Relaxed point defects in W3O8Zn3 (P63mc)

Each is one defect in a periodic cell, named by the atoms that it adds and removes. Nearby atoms may have rearranged, and its site needn't be the most stable one. Unless it was free, the lattice is the bulk crystal's, which may come from another functional.

Zn in place of one O atom (O95W36Zn37, charge +1, atomic moments summing to 0.9 μB), loosely relaxed in r2SCAN:
168
Lattice="8.6333 4.9844 0 0 9.9688 0 0 0 25.4891" pbc="T T T"
Zn 0.063 3.286 0.333
Zn 2.901 8.346 0.333
Zn 5.732 13.249 0.333
O 1.498 2.456 1.393
O 0.027 4.972 1.386
O 2.898 4.96 1.448
O 5.772 4.97 1.383
O 1.459 7.468 1.384
O 4.342 7.467 1.353
O 7.218 7.457 1.387
O 0.028 9.96 1.448
O 2.896 10.011 1.412
O 5.783 9.952 1.441
O 4.287 12.422 1.411
O 7.214 12.442 1.353
W 2.89 3.125 2.633
W 1.277 5.911 2.566
W 4.509 5.91 2.558
W 7.03 5.904 2.565
W 0.012 8.089 2.559
W 5.772 8.09 2.56
W 1.615 10.886 2.63
W 4.167 10.885 2.615
W 7.392 10.892 2.56
O 0 1.532 3.731
O 1.548 4.216 3.73
O 4.234 4.211 3.732
O 2.896 6.524 3.693
O 1.346 9.179 3.732
O 4.434 9.179 3.716
O 7.107 9.187 3.701
O 5.778 11.504 3.718
O 7.306 14.164 3.691
O 0.011 6.64 3.996
O 5.764 6.636 3.994
Zn 2.895 8.262 4.594
Zn 8.618 8.315 4.594
Zn 5.802 13.296 4.594
Zn 2.877 1.661 4.922
Zn 5.822 9.932 5.35
Zn 8.582 14.915 5.35
Zn 2.887 5.049 5.351
O 4.227 10.853 6.237
O 1.532 0.886 6.254
O 2.878 3.216 6.255
O 1.411 5.841 6.395
O 4.353 5.843 6.405
O 7.159 5.828 6.394
O 5.762 8.262 6.404
O 7.238 10.818 6.404
O 8.628 13.248 6.405
O 0.015 3.315 6.534
O 2.889 8.308 6.533
O 5.761 13.284 6.534
W 0.005 5.166 7.628
W 5.76 5.167 7.628
W 1.285 7.384 7.628
W 4.481 7.382 7.649
W 7.04 7.382 7.628
W 2.883 10.144 7.645
W 4.169 12.37 7.645
W 7.359 12.367 7.649
W 1.599 2.4 7.662
O 0.015 1.684 8.647
O 1.427 4.13 8.647
O 4.294 9.143 8.646
O 5.741 11.649 8.647
O 4.333 4.127 8.652
O 7.137 4.121 8.684
O 2.879 6.713 8.684
O 1.47 9.14 8.651
O 7.257 9.103 8.684
O 0.028 6.631 9.109
O 5.781 6.631 9.109
O 2.904 11.616 9.12
Zn 2.886 4.986 9.74
Zn 0.002 9.962 9.741
Zn 5.78 9.955 9.743
Zn 0.504 6.357 10.918
Zn 6.254 6.359 10.918
Zn 3.375 11.342 10.923
Zn 2.707 5.078 12.216
Zn 8.454 5.089 12.22
Zn 5.579 10.072 12.217
Zn 2.86 1.673 13.116
Zn 5.737 6.658 13.114
Zn 8.615 11.643 13.113
O 1.404 2.514 14.1
O 4.314 2.514 14.134
O 5.737 4.98 14.135
O 1.436 7.497 14.134
O 4.281 7.497 14.101
O 7.19 7.499 14.134
O 2.859 9.963 14.134
O 8.614 9.964 14.133
O 7.161 12.483 14.101
O 2.857 4.997 14.199
O 8.611 4.998 14.202
O 5.734 9.983 14.2
W 1.246 4.058 15.325
W 4.481 4.06 15.331
W 7.003 4.058 15.328
W 2.866 6.859 15.327
W 8.621 6.863 15.326
W 1.602 9.045 15.33
W 4.127 9.042 15.326
W 7.358 9.045 15.331
W 5.744 11.847 15.326
O 1.337 0.79 16.44
O 2.864 3.434 16.44
O 1.523 5.768 16.45
O 4.213 5.772 16.445
O 7.279 5.769 16.45
O 5.742 8.42 16.444
O 4.4 10.754 16.446
O 7.091 10.757 16.444
O 8.62 13.404 16.445
O 5.746 3.33 16.764
O 2.868 8.314 16.762
O 8.624 8.315 16.764
Zn 2.868 1.668 17.345
Zn 5.746 6.652 17.343
Zn 8.623 11.637 17.344
Zn 2.872 4.99 18.101
Zn 8.626 4.99 18.101
Zn 5.748 9.974 18.1
O 0.006 1.704 19.14
O 1.408 4.131 19.14
O 4.346 4.135 19.132
O 7.159 4.135 19.14
O 2.879 6.689 19.14
O 1.471 9.126 19.132
O 4.282 9.121 19.142
O 7.227 9.122 19.127
O 5.755 11.672 19.142
O 2.872 1.667 19.276
O 5.747 6.652 19.272
O 8.626 11.639 19.272
W 1.278 2.588 20.387
W 4.475 2.587 20.366
W -0.001 4.803 20.358
W 5.751 4.803 20.362
W 1.597 7.576 20.361
W 4.153 7.574 20.382
W 7.354 7.573 20.358
W 2.876 9.788 20.367
W 7.03 12.559 20.383
O 1.491 0.86 21.426
O 2.881 3.267 21.425
O 1.388 5.847 21.409
O 4.363 5.844 21.41
O 7.144 5.847 21.409
O 0.001 8.257 21.411
O 5.758 8.254 21.407
O 4.263 10.833 21.433
O 7.243 10.828 21.407
O 8.605 8.327 21.847
O 5.731 3.344 21.851
O 2.85 8.322 21.851
Zn 2.863 4.997 22.411
Zn 8.616 4.994 22.412
Zn 5.752 9.972 22.408
Zn 5.194 3.573 23.631
Zn 8.129 8.601 23.639
Zn 2.376 8.661 23.63
Zn 3.04 4.858 24.9
Zn 0.182 9.909 24.901
Zn 5.935 9.867 24.896

Zn in place of one O atom (O95W36Zn37, charge -1, atomic moments summing to 0.6 μB), loosely relaxed in r2SCAN:
168
Lattice="8.6333 4.9844 0 0 9.9688 0 0 0 25.4891" pbc="T T T"
Zn 0.01 3.217 0.359
Zn 2.886 8.201 0.358
Zn 5.765 13.188 0.358
O 1.47 2.376 1.38
O 0.024 4.89 1.417
O 5.778 4.887 1.422
O 1.449 7.361 1.418
O 4.343 7.361 1.384
O 7.203 7.356 1.411
O 2.901 9.871 1.422
O 4.328 12.342 1.416
O 7.223 12.349 1.385
O 2.901 4.88 1.484
O 0.023 9.863 1.486
O 5.778 9.865 1.482
W 2.892 3.013 2.602
W 1.28 5.812 2.615
W 4.509 5.815 2.606
W 7.036 5.811 2.615
W 0.013 7.998 2.605
W 5.769 7.997 2.6
W 1.631 10.8 2.606
W 4.158 10.796 2.614
W 7.388 10.8 2.604
O 0.02 1.453 3.72
O 1.548 4.097 3.724
O 4.243 4.1 3.738
O 2.897 6.435 3.734
O 1.364 9.084 3.74
O 4.424 9.08 3.731
O 7.122 9.083 3.725
O 5.776 11.419 3.73
O 7.304 14.067 3.736
O 0.011 6.543 4.044
O 5.768 6.548 4.042
O 2.889 11.531 4.042
Zn 0.019 3.21 4.641
Zn 2.897 8.196 4.664
Zn 5.776 13.181 4.661
Zn 2.934 4.864 5.41
Zn 0.047 9.803 5.417
Zn 5.777 9.841 5.396
O 2.899 3.161 6.447
O 1.442 5.705 6.441
O 7.198 5.692 6.432
O 1.495 10.688 6.448
O 4.306 10.686 6.428
O 4.389 5.706 6.458
O 0.029 8.115 6.467
O 5.803 8.154 6.452
O 7.255 10.661 6.455
O 0.051 3.184 6.568
O 2.898 8.178 6.594
O 5.789 13.148 6.589
W 1.631 2.265 7.675
W 0.055 5.039 7.657
W 5.8 5.038 7.696
W 1.314 7.244 7.715
W 7.068 7.226 7.661
W 4.531 7.251 7.689
W 2.909 10.024 7.681
W 4.181 12.231 7.669
W 7.389 12.216 7.703
O 0.01 1.635 8.736
O 1.371 3.985 8.749
O 4.385 3.992 8.705
O 2.923 6.559 8.704
O 1.502 8.986 8.708
O 4.319 9.003 8.707
O 5.77 11.517 8.708
O 7.196 13.952 8.707
O 5.807 6.487 9.144
O 0.049 6.482 9.177
Zn 6.17 9.602 9.225
O 2.927 11.489 9.16
Zn 2.94 4.884 9.761
Zn 0.009 9.824 9.785
Zn 3.84 11.137 10.878
Zn 8.27 10.283 10.95
Zn 7.08 7.955 11.104
Zn 1.005 2.852 11.274
Zn 5.715 10.063 12.079
Zn 2.521 4.942 12.175
Zn 8.577 5.411 12.156
Zn 2.752 1.83 12.901
Zn 5.76 6.873 12.885
Zn 8.533 11.698 12.909
O 4.228 2.642 14.035
O 5.679 5.149 13.998
O 1.351 7.621 14.009
O 4.244 7.621 14.007
O 2.795 10.127 14.039
O 7.122 12.613 14.013
O 1.369 2.639 14.147
O 2.766 5.109 14.155
O 8.565 5.177 14.164
O 7.132 7.617 14.17
O 5.71 10.101 14.178
O 8.572 10.11 14.159
W 4.424 4.205 15.214
W 6.937 4.213 15.208
W 2.796 6.999 15.21
W 1.541 9.178 15.222
W 4.065 9.175 15.217
W 5.685 11.989 15.217
W 1.188 4.191 15.335
W 8.57 7.002 15.339
W 7.304 9.183 15.326
O 4.151 5.914 16.345
O 1.282 0.886 16.429
O 2.842 3.585 16.426
O 1.485 5.925 16.424
O 7.212 5.878 16.425
O 5.655 8.569 16.421
O 4.342 10.89 16.358
O 7.006 10.915 16.417
O 8.553 13.542 16.35
O 5.688 3.486 16.643
O 2.801 8.441 16.648
O 8.561 8.457 16.78
Zn 2.829 1.79 17.27
Zn 5.662 6.778 17.27
Zn 8.562 11.797 17.271
Zn 2.819 5.108 18.011
Zn 8.57 5.098 18.011
Zn 5.688 10.092 18.009
O 7.115 4.247 19.114
O 1.36 4.253 19.12
O 4.293 4.26 19.101
O 2.832 6.797 19.11
O 8.583 6.795 19.115
O 1.411 9.235 19.102
O 4.232 9.238 19.114
O 7.163 9.244 19.108
O 5.702 11.783 19.11
O 2.823 1.779 19.233
O 5.698 6.764 19.233
O 8.578 11.749 19.232
W 1.227 2.699 20.348
W 4.425 2.705 20.326
W 5.7 4.912 20.331
W 1.549 7.687 20.327
W 4.104 7.684 20.348
W 7.304 7.69 20.326
W 2.82 9.898 20.331
W 8.576 9.896 20.332
W 6.982 12.666 20.349
O 1.436 0.971 21.388
O 2.83 3.378 21.385
O 1.34 5.959 21.392
O 4.314 5.956 21.389
O 7.095 5.958 21.39
O 5.706 8.361 21.388
O 4.217 10.944 21.39
O 7.192 10.941 21.39
O 8.585 13.345 21.388
O 5.682 3.451 21.823
O 2.804 8.436 21.825
O 8.56 8.434 21.823
Zn 2.822 5.092 22.393
Zn 8.577 5.092 22.394
Zn 5.699 10.077 22.394
Zn 5.231 3.592 23.642
Zn 2.343 8.57 23.642
Zn 8.104 8.573 23.642
Zn 3.049 4.879 24.934
Zn 0.175 9.861 24.939
Zn 5.926 9.862 24.933

W in place of one Zn atom (O96W37Zn35, charge +2, atomic moments summing to 1.9 μB), loosely relaxed in r2SCAN:
168
Lattice="8.6333 4.9844 0 0 9.9688 0 0 0 25.4891" pbc="T T T"
Zn 0.02 3.31 0.3
Zn 2.899 8.293 0.305
Zn 5.778 13.281 0.302
O 1.45 2.477 1.39
O 0.024 4.976 1.396
O 5.791 4.962 1.428
O 1.461 7.472 1.423
O 4.346 7.46 1.361
O 7.23 7.458 1.426
O 2.891 9.95 1.423
O 4.333 12.444 1.394
O 7.215 12.459 1.391
O 2.901 4.971 1.482
O 0.022 9.956 1.513
O 5.779 9.955 1.481
W 2.901 3.111 2.578
W 1.278 5.896 2.586
W 4.504 5.916 2.58
W 7.018 5.918 2.587
W 0.014 8.073 2.578
W 5.762 8.094 2.58
W 1.649 10.906 2.577
W 4.165 10.898 2.584
W 7.391 10.884 2.579
O 1.554 4.198 3.714
O 4.231 4.203 3.717
O 2.896 6.527 3.71
O 4.43 9.182 3.711
O 7.108 9.188 3.719
O 5.774 11.51 3.71
O 0.019 1.51 3.811
O 1.334 9.2 3.808
O 7.334 14.182 3.811
O 0.014 6.628 4.016
O 5.757 6.645 4.018
O 2.902 11.627 4.015
Zn 0.013 3.385 4.608
Zn 2.953 8.264 4.609
Zn 5.706 13.248 4.609
W 0.017 9.956 5.298
Zn 2.888 4.971 5.353
Zn 5.769 9.956 5.353
O 2.87 3.263 6.399
O 1.411 5.833 6.386
O 4.366 5.819 6.398
O 7.223 5.785 6.388
O 5.768 8.248 6.398
O 0 8.322 6.4
O 1.423 10.777 6.396
O 4.279 10.799 6.386
O 7.235 10.823 6.4
O 0.01 3.312 6.54
O 2.893 8.29 6.542
O 5.761 13.274 6.54
W 5.743 5.142 7.641
W 0.009 5.164 7.622
W 1.308 7.354 7.639
W 4.491 7.366 7.641
W 7.042 7.394 7.639
W 2.913 10.128 7.641
W 4.157 12.349 7.621
W 1.602 2.418 7.66
W 7.333 12.346 7.66
O 0.003 1.676 8.628
O 1.468 9.113 8.622
O 7.173 14.098 8.634
O 1.408 4.112 8.678
O 4.365 4.127 8.675
O 2.87 6.681 8.675
O 4.275 9.113 8.677
O 7.233 9.094 8.675
O 5.766 11.663 8.677
O 0.025 6.622 9.108
O 5.783 6.62 9.108
O 2.902 11.606 9.107
Zn 0.014 9.954 9.748
Zn 2.892 4.971 9.777
Zn 5.769 9.954 9.778
Zn 0.496 6.346 10.93
Zn 6.244 6.361 10.932
Zn 3.372 11.355 10.931
Zn 2.707 5.078 12.239
Zn 8.466 5.079 12.224
Zn 5.587 10.062 12.238
Zn 2.858 1.673 13.132
Zn 5.735 6.656 13.132
Zn 8.612 11.639 13.129
O 1.4 2.513 14.104
O 4.312 2.511 14.139
O 5.735 4.975 14.137
O 1.435 7.495 14.136
O 4.279 7.496 14.105
O 7.191 7.496 14.138
O 2.858 9.96 14.137
O 8.612 9.961 14.14
O 7.155 12.481 14.103
O 2.855 4.995 14.203
O 8.612 4.995 14.194
O 5.733 9.979 14.203
W 1.246 4.055 15.33
W 4.479 4.058 15.336
W 7.003 4.056 15.327
W 2.863 6.859 15.33
W 8.62 6.857 15.329
W 1.601 9.042 15.332
W 4.123 9.04 15.329
W 7.356 9.042 15.336
W 5.742 11.843 15.33
O 1.334 0.785 16.443
O 2.862 3.434 16.444
O 4.211 5.771 16.444
O 7.276 5.765 16.45
O 5.739 8.417 16.444
O 7.088 10.755 16.445
O 8.618 13.401 16.441
O 1.52 5.766 16.451
O 4.398 10.75 16.451
O 5.746 3.328 16.765
O 2.865 8.312 16.765
O 8.622 8.31 16.766
Zn 2.865 1.666 17.342
Zn 5.744 6.65 17.342
Zn 8.621 11.635 17.343
Zn 2.867 4.99 18.096
Zn 8.623 4.99 18.094
Zn 5.745 9.974 18.096
O 0 1.702 19.14
O 1.403 4.133 19.141
O 4.342 4.139 19.125
O 7.159 4.133 19.14
O 2.877 6.687 19.141
O 1.463 9.124 19.128
O 4.28 9.118 19.141
O 7.22 9.124 19.126
O 5.756 11.671 19.14
O 2.869 1.667 19.271
O 5.746 6.651 19.271
O 8.624 11.635 19.272
W 1.276 2.586 20.381
W 4.474 2.592 20.354
W 5.747 4.799 20.355
W 1.595 7.576 20.355
W 4.153 7.571 20.381
W 7.351 7.577 20.354
W 2.87 9.785 20.355
W 8.626 9.783 20.355
W 7.031 12.555 20.381
O 2.88 3.267 21.412
O 1.381 5.848 21.411
O 4.365 5.843 21.414
O 7.134 5.85 21.412
O 0.001 8.25 21.417
O 5.756 8.252 21.414
O 1.489 10.827 21.417
O 4.259 10.833 21.41
O 7.244 10.826 21.414
O 5.726 3.338 21.845
O 2.848 8.325 21.846
O 8.605 8.324 21.845
Zn 2.86 4.994 22.381
Zn 8.613 4.996 22.378
Zn 5.737 9.98 22.381
Zn 5.206 3.645 23.611
Zn 2.328 8.623 23.614
Zn 8.074 8.624 23.611
Zn 3.065 4.884 24.9
Zn 0.176 9.866 24.901
Zn 5.942 9.861 24.9

W in place of one Zn atom (O96W37Zn35, charge -2), loosely relaxed in r2SCAN:
168
Lattice="8.6333 4.9844 0 0 9.9688 0 0 0 25.4891" pbc="T T T"
Zn -0.001 3.206 0.451
Zn 2.842 8.271 0.462
Zn 5.814 13.269 0.451
O 4.356 7.402 1.346
O 1.463 2.389 1.395
O 2.894 4.932 1.438
O 0.009 4.951 1.38
O 5.811 4.96 1.441
O 1.394 7.433 1.426
O 7.197 7.361 1.439
O 5.769 9.909 1.438
O 2.851 9.953 1.421
O 4.307 12.394 1.378
O 7.252 12.415 1.398
O 0.014 9.914 1.588
W 2.881 3.049 2.574
W 1.251 5.875 2.58
W 4.522 5.871 2.579
W 5.766 8.026 2.577
W 4.129 10.856 2.578
W 7.391 10.859 2.577
W 1.583 10.832 2.744
W 8.631 13.081 2.749
W 7.076 5.832 2.77
O 1.565 4.179 3.713
O 4.185 4.166 3.724
O 2.891 6.452 3.709
O 4.445 9.146 3.705
O 7.074 9.167 3.724
O 5.75 11.428 3.716
O 0.017 1.764 3.793
O 1.559 9.022 3.791
O 7.062 13.98 3.794
O 0.002 6.519 4.071
O 5.691 6.635 4.075
O 2.947 11.618 4.068
Zn 0.005 3.508 4.615
Zn 3.074 8.142 4.608
Zn 5.551 13.116 4.614
W 8.616 14.908 4.852
Zn 2.879 4.924 5.27
Zn 5.756 9.909 5.27
O 7.192 5.756 6.306
O 1.42 10.744 6.312
O 8.619 13.25 6.308
O 2.871 3.238 6.386
O 1.404 5.765 6.371
O 4.328 5.784 6.386
O 5.735 8.225 6.384
O 4.289 10.764 6.372
O 7.214 10.757 6.386
O 2.893 8.24 6.523
O 8.627 8.275 6.527
O 5.729 13.225 6.527
W 1.577 2.332 7.585
W 5.765 5.115 7.568
W 1.259 7.341 7.557
W 4.476 7.326 7.623
W 7.032 7.314 7.563
W 2.855 10.101 7.562
W 8.629 10.111 7.604
W 4.139 12.306 7.602
W 7.353 12.332 7.583
O 1.381 4.062 8.646
O 4.366 4.077 8.646
O 8.618 6.638 8.632
O 2.85 6.657 8.645
O 7.234 9.042 8.647
O 1.471 9.058 8.629
O 4.243 9.066 8.648
O 5.755 11.637 8.644
O 7.144 14.048 8.631
O 0.014 6.622 9.066
O 5.801 6.561 9.069
O 2.854 11.541 9.067
Zn 2.877 4.925 9.632
Zn 0.002 9.906 9.64
Zn 5.754 9.908 9.631
Zn 6.306 6.389 10.872
Zn 0.511 6.475 10.868
Zn 3.321 11.322 10.871
Zn 2.705 5.086 12.164
Zn 8.46 5.08 12.168
Zn 5.57 10.052 12.164
Zn 2.873 1.724 13.083
Zn 0 6.713 13.085
Zn 5.753 6.712 13.073
O 1.42 2.56 14.104
O 4.322 2.561 14.128
O 5.745 5.033 14.13
O 1.447 7.546 14.136
O 4.299 7.542 14.104
O 7.199 7.546 14.134
O 2.87 10.015 14.135
O 8.624 10.018 14.129
O 7.175 12.527 14.103
O 2.866 5.043 14.208
O 8.621 5.044 14.203
O 5.744 10.03 14.206
W 1.257 4.109 15.328
W 4.49 4.109 15.333
W 7.012 4.108 15.327
W 2.878 6.907 15.329
W 8.632 6.911 15.327
W 1.612 9.095 15.334
W 4.138 9.092 15.329
W 7.369 9.096 15.333
W 5.752 11.894 15.328
O 1.344 0.839 16.454
O 2.873 3.487 16.452
O 1.527 5.82 16.455
O 4.223 5.82 16.456
O 7.284 5.821 16.454
O 5.754 8.472 16.454
O 4.406 10.807 16.455
O 7.099 10.808 16.454
O 8.628 13.456 16.453
O 0 3.379 16.765
O 5.755 3.379 16.764
O 2.879 8.362 16.765
Zn 2.874 1.724 17.359
Zn 5.753 6.707 17.358
Zn 8.63 11.692 17.36
Zn 2.874 5.038 18.131
Zn 8.629 5.041 18.126
Zn 5.753 10.026 18.131
O 4.357 4.184 19.149
O 7.232 9.165 19.149
O 0.006 1.751 19.161
O 1.407 4.175 19.161
O 7.165 4.18 19.163
O 2.88 6.739 19.155
O 1.473 9.169 19.151
O 4.281 9.166 19.158
O 5.766 11.724 19.16
O 2.878 1.712 19.292
O 0 6.695 19.292
O 5.758 6.695 19.29
W 1.283 2.628 20.412
W 4.483 2.638 20.389
W 0 4.843 20.392
W 5.759 4.848 20.394
W 1.6 7.621 20.389
W 4.159 7.617 20.402
W 7.359 7.619 20.392
W 2.875 9.833 20.392
W 7.043 12.602 20.412
O 1.481 0.897 21.441
O 2.886 3.323 21.426
O 1.404 5.886 21.428
O 4.36 5.886 21.426
O 7.16 5.886 21.439
O 0.009 8.311 21.44
O 5.759 8.309 21.424
O 4.283 10.872 21.427
O 7.24 10.868 21.429
O 5.741 3.381 21.876
O 2.866 8.363 21.868
O 8.618 8.367 21.878
Zn 2.878 5.034 22.51
Zn 5.755 10.019 22.51
Zn -0.001 0.05 22.555
Zn 5.309 3.576 23.719
Zn 2.453 8.5 23.713
Zn 8.166 8.543 23.719
Zn 3.058 4.888 24.979
Zn 5.931 9.866 24.979
Zn 0.129 9.899 25.088

W in place of one Zn atom (O96W37Zn35, charge -4), loosely relaxed in r2SCAN:
168
Lattice="8.6333 4.9844 0 0 9.9688 0 0 0 25.4891" pbc="T T T"
Zn 0.064 3.297 0.448
Zn 5.875 3.392 0.451
Zn 2.918 8.363 0.46
O 4.431 7.489 1.333
O 1.527 2.474 1.38
O 0.074 5.044 1.365
O 2.955 5.014 1.429
O 5.887 5.053 1.426
O 7.265 7.446 1.429
O 1.458 7.52 1.405
O 2.913 10.046 1.407
O 5.83 9.992 1.431
O 4.365 12.481 1.373
O 7.323 12.507 1.38
O 0.08 9.994 1.553
W 2.936 3.132 2.572
W 1.314 5.966 2.572
W 4.594 5.956 2.569
W 5.837 8.11 2.575
W 4.186 10.942 2.575
W 7.457 10.952 2.569
W 1.629 0.94 2.74
W 0.07 8.199 2.742
W 7.163 5.912 2.766
O 4.248 4.249 3.712
O 1.618 4.269 3.706
O 2.962 6.536 3.688
O 4.518 9.23 3.692
O 7.15 9.258 3.716
O 5.814 11.518 3.701
O 0.08 1.877 3.798
O 1.648 9.094 3.785
O 7.125 14.063 3.795
O 2.997 1.73 4.064
O 0.067 6.616 4.062
O 5.769 6.71 4.066
Zn 3.161 8.216 4.603
Zn 5.61 13.2 4.608
Zn 0.07 3.609 4.655
W 0.072 0.045 4.817
Zn 2.946 5.014 5.282
Zn 5.844 9.992 5.292
O 1.498 0.879 6.301
O 7.283 5.851 6.297
O 0.082 8.346 6.273
O 4.367 10.87 6.33
O 2.935 3.331 6.382
O 1.479 5.839 6.376
O 4.418 5.868 6.359
O 5.834 8.298 6.381
O 7.315 10.831 6.379
O 2.982 8.313 6.498
O 5.808 13.319 6.503
O 0.074 3.385 6.559
W 1.352 7.425 7.543
W 2.945 10.193 7.528
W 7.45 12.427 7.544
W 1.663 2.42 7.606
W 0.082 5.215 7.646
W 5.847 5.201 7.551
W 4.551 7.398 7.611
W 7.116 7.392 7.588
W 4.215 12.401 7.588
O 0.071 1.718 8.649
O 4.444 4.173 8.619
O 2.939 6.731 8.628
O 1.566 9.144 8.572
O 4.32 9.148 8.571
O 7.302 9.139 8.649
O 5.845 11.739 8.58
O 7.232 14.133 8.596
O 1.472 4.151 8.667
O 5.868 6.627 9.077
O 0.082 6.777 9.066
O 2.971 11.604 9.065
Zn 5.81 10.049 9.598
Zn 2.954 5.02 9.689
Zn 0.119 9.968 9.65
Zn 6.33 5.988 10.873
Zn 0.158 7.514 10.869
Zn 3.686 11.094 10.864
Zn 5.144 8.979 11.726
Zn 8.305 4.819 12.122
Zn 2.881 5.096 12.18
Zn 5.625 6.819 12.961
Zn 2.823 11.577 12.983
Zn 8.554 11.599 13.021
O 1.359 2.474 14.088
O 5.648 4.997 14.138
O 1.382 7.444 14.148
O 7.099 7.473 14.149
O 8.536 9.961 14.14
O 7.1 12.429 14.141
O 4.216 2.472 14.168
O 2.799 4.987 14.238
O 8.537 4.954 14.175
O 2.817 9.941 14.169
O 4.264 7.435 14.266
O 5.657 9.938 14.372
W 1.181 4.023 15.311
W 4.416 4.045 15.335
W 6.919 4.041 15.309
W 8.56 6.835 15.298
W 1.531 9.009 15.337
W 7.28 9.021 15.347
W 5.666 11.816 15.346
W 2.774 6.839 15.384
W 4.052 9.028 15.395
O 1.249 0.761 16.465
O 2.783 3.413 16.468
O 1.437 5.719 16.494
O 4.123 5.726 16.528
O 7.22 5.746 16.457
O 5.692 8.404 16.538
O 4.333 10.737 16.531
O 7.023 10.731 16.497
O 8.535 13.396 16.475
O 5.679 3.322 16.766
O 2.751 8.3 16.813
O 8.574 8.27 16.752
Zn 2.773 1.653 17.352
Zn 5.687 6.612 17.35
Zn 8.548 11.624 17.351
Zn 2.814 4.951 18.096
Zn 8.566 4.954 18.077
Zn 5.693 9.94 18.107
O 1.355 4.094 19.181
O 4.289 4.1 19.173
O 2.818 6.648 19.184
O 8.58 6.643 19.181
O 1.403 9.09 19.176
O 4.226 9.083 19.183
O 7.17 9.084 19.172
O 5.706 11.635 19.184
O 7.109 14.069 19.18
O 2.816 1.63 19.307
O 5.698 6.611 19.308
O 8.575 11.6 19.307
W 1.224 2.546 20.423
W 4.424 2.555 20.404
W 5.699 4.762 20.403
W 1.541 7.541 20.405
W 4.098 7.534 20.419
W 7.301 7.535 20.404
W 2.815 9.748 20.401
W 8.576 9.744 20.4
W 6.983 12.521 20.424
O 2.825 3.238 21.449
O 1.341 5.803 21.448
O 4.307 5.804 21.447
O 5.701 8.222 21.447
O 4.218 10.788 21.448
O 7.186 10.786 21.444
O 7.099 5.802 21.457
O 1.428 10.787 21.458
O 8.58 13.209 21.46
O 5.681 3.298 21.892
O 2.804 8.283 21.888
O 8.558 8.283 21.89
Zn 2.819 4.953 22.514
Zn 5.698 9.939 22.513
Zn 8.577 4.953 22.552
Zn 5.287 3.64 23.725
Zn 2.436 8.622 23.721
Zn 8.148 8.597 23.723
Zn 3.059 4.882 24.982
Zn 5.932 9.862 24.983
Zn 0.177 9.87 25.075
